Relaxed structures: Fm-3m Au(100) on I41md NbAs(103)

10 cells of Au(100) on 3 of NbAs(103), with [010] along [3-1-1]; the film is strained by −0.9% and −3.3% in the plane and +3.2% along its normal. The learned potential PET-MAD placed the film on the substrate, for up to three pairs of terminations. DFT then relaxed up to 6 Å on each side of the interface, with the rest of the substrate held and the rest of the film rigid, and the same atoms of each slab alone.

The interface (As30Au60Nb30), relaxed in r2SCAN+rVV10:
120
Lattice="1.7268 7.8209 0 -10.3606 0 0 0 0 38.4" pbc="T T F"
As -6.908 2.662 7.257
As -3.454 2.662 7.257
As 0 2.662 7.257
Nb -8.634 4.562 7.566
Nb -5.18 4.562 7.566
Nb -1.727 4.562 7.566
Nb -6.908 0.245 7.852
Nb -3.454 0.245 7.852
Nb -0.001 0.245 7.852
As -6.906 6.281 8.284
As -3.453 6.281 8.284
As 0.001 6.281 8.284
Nb -8.634 2.436 9.431
Nb -5.18 2.436 9.431
Nb -1.727 2.436 9.431
Nb -8.634 5.706 10.231
Nb -5.181 5.706 10.231
Nb -1.727 5.706 10.231
As -6.909 0.558 10.307
As -3.456 0.558 10.307
As -0.002 0.558 10.307
As -6.908 3.817 10.894
As -3.454 3.817 10.894
As 0 3.817 10.894
Nb -8.634 0.084 12.193
Nb -5.18 0.084 12.193
Nb -1.727 0.084 12.193
Nb -8.634 3.423 12.839
Nb -5.18 3.423 12.839
Nb -1.727 3.423 12.839
As -8.634 6.041 12.849
As -5.18 6.041 12.849
As -1.727 6.041 12.849
As -6.907 1.559 13.496
As -3.454 1.559 13.496
As 0 1.559 13.496
Nb -6.918 5.604 14.787
Nb -3.455 5.598 14.781
Nb 0.004 5.599 14.787
Nb -8.64 1.105 15.434
Nb -5.188 1.112 15.434
Nb -1.723 1.107 15.427
As -8.63 3.72 15.432
As -5.195 3.726 15.427
As -1.73 3.726 15.427
As -1.72 7.087 16.04
As -8.643 7.075 16.102
As -5.195 7.091 16.052
Nb -3.475 3.26 17.346
Nb -6.908 3.288 17.37
Nb 0.01 3.257 17.354
Nb -3.452 6.674 17.911
As -1.737 1.46 18.038
Nb -6.913 6.662 18.023
Nb -0.063 6.67 18.033
As -5.18 1.445 18.074
As -8.636 1.463 18.058
As -1.766 4.811 18.468
As -8.663 4.86 18.488
As -5.16 4.873 18.467
Au -2.128 7.68 20.204
Au -8.019 0.604 20.412
Au -9.618 3.004 20.419
Au -3.242 3.649 20.421
Au -8.667 6.911 20.377
Au -5.576 2.066 20.546
Au -7.086 4.41 20.465
Au -1.545 1.404 20.573
Au -4.646 6.214 20.575
Au -0.76 5.352 20.707
Au -9.978 0.99 22.629
Au -3.62 1.745 22.618
Au -7.609 2.528 22.581
Au -5.185 4.096 22.612
Au -6.741 6.447 22.593
Au -6.028 0.196 22.656
Au -1.22 3.324 22.652
Au -9.123 4.892 22.666
Au -2.794 5.666 22.689
Au -0.319 7.258 22.677
Au -8.03 0.586 24.73
Au -1.636 1.366 24.742
Au -5.627 2.143 24.741
Au -7.166 4.486 24.731
Au -0.782 5.271 24.746
Au -9.577 2.922 24.764
Au -3.216 3.695 24.767
Au -4.768 6.051 24.756
Au -8.702 6.842 24.765
Au -2.333 7.636 24.757
Au -6.047 0.189 26.874
Au -10.019 0.971 26.874
Au -3.63 1.753 26.874
Au -7.602 2.535 26.874
Au -1.213 3.317 26.874
Au -5.184 4.099 26.874
Au -9.156 4.881 26.874
Au -2.767 5.663 26.874
Au -6.738 6.446 26.874
Au -0.349 7.228 26.874
Au -8.04 0.573 29.011
Au -1.651 1.355 29.011
Au -5.623 2.137 29.011
Au -9.594 2.919 29.011
Au -3.205 3.701 29.011
Au -7.177 4.483 29.011
Au -0.788 5.265 29.011
Au -4.759 6.047 29.011
Au -8.731 6.83 29.011
Au -2.342 7.612 29.011
Au -6.054 0.182 31.135
Au -10.025 0.964 31.135
Au -3.636 1.746 31.135
Au -7.608 2.528 31.135
Au -1.219 3.31 31.135
Au -5.191 4.093 31.135
Au -9.162 4.875 31.135
Au -2.773 5.657 31.135
Au -6.745 6.439 31.135
Au -0.356 7.221 31.135

The strained slab of Fm-3m Au(100) alone (Au60), relaxed in r2SCAN+rVV10:
60
Lattice="1.7268 7.8209 0 -10.3606 0 0 0 0 24" pbc="T T F"
Au -8.046 0.557 6.727
Au -1.655 1.34 6.727
Au -5.629 2.121 6.727
Au -9.598 2.905 6.727
Au -3.211 3.685 6.727
Au -7.181 4.469 6.727
Au -0.794 5.25 6.727
Au -4.763 6.033 6.727
Au -8.737 6.814 6.727
Au -2.346 7.597 6.727
Au -6.061 0.166 8.832
Au -10.033 0.949 8.831
Au -3.644 1.731 8.831
Au -7.615 2.513 8.831
Au -1.226 3.295 8.831
Au -5.198 4.077 8.83
Au -9.17 4.859 8.831
Au -2.78 5.641 8.831
Au -6.752 6.423 8.831
Au -0.363 7.206 8.831
Au -8.05 0.556 10.933
Au -1.66 1.339 10.933
Au -5.632 2.12 10.933
Au -9.603 2.903 10.932
Au -3.215 3.684 10.932
Au -7.186 4.467 10.932
Au -0.798 5.248 10.932
Au -4.768 6.031 10.932
Au -8.741 6.812 10.933
Au -2.351 7.595 10.933
Au -6.065 0.164 13.06
Au -10.037 0.946 13.06
Au -3.648 1.728 13.06
Au -7.619 2.51 13.06
Au -1.23 3.292 13.06
Au -5.202 4.074 13.06
Au -9.174 4.857 13.06
Au -2.784 5.639 13.06
Au -6.756 6.421 13.06
Au -0.367 7.203 13.06
Au -8.058 0.548 15.197
Au -1.669 1.33 15.197
Au -5.641 2.112 15.197
Au -9.612 2.894 15.197
Au -3.223 3.676 15.197
Au -7.195 4.458 15.197
Au -0.806 5.24 15.197
Au -4.777 6.023 15.197
Au -8.749 6.805 15.197
Au -2.36 7.587 15.197
Au -6.072 0.157 17.321
Au -10.043 0.939 17.321
Au -3.654 1.722 17.321
Au -7.626 2.504 17.321
Au -1.237 3.286 17.321
Au -5.208 4.068 17.321
Au -9.18 4.85 17.321
Au -2.791 5.632 17.321
Au -6.762 6.414 17.321
Au -0.373 7.196 17.321
